Relaxed point defects in Pr5Pt2Bi (I4/mcm)

Each is one defect in a periodic cell, named by the atoms that it adds and removes. Nearby atoms may have rearranged, and its site needn't be the most stable one. Unless it was free, the lattice is the bulk crystal's, which may come from another functional.

One interstitial H atom (Bi2HPr10Pt4), relaxed in PBEsol with the lattice free:
17
Lattice="-8.035 0 0 0 -8.035 0 12.0525 12.0524 7.0632" pbc="T T T"
Pt -6.95 -5.202 0.013
Pt -1.09 -3.026 0.013
Pr 1.255 -2.856 1.944
Pr -2.76 -1.356 1.915
Pr 2.755 1.163 1.915
Pr -1.26 2.663 1.944
Bi -0.002 -0.097 3.531
H -0.002 3.921 3.531
Bi 4.015 3.921 3.531
Pr 5.275 1.163 5.147
Pr 1.255 2.663 5.117
Pr 6.775 5.179 5.117
Pr 2.755 6.679 5.147
Pt 9.12 5.009 7.049
Pt 6.945 10.868 7.049
Pr 8.033 7.938 7.062
Pr 12.05 11.956 7.062
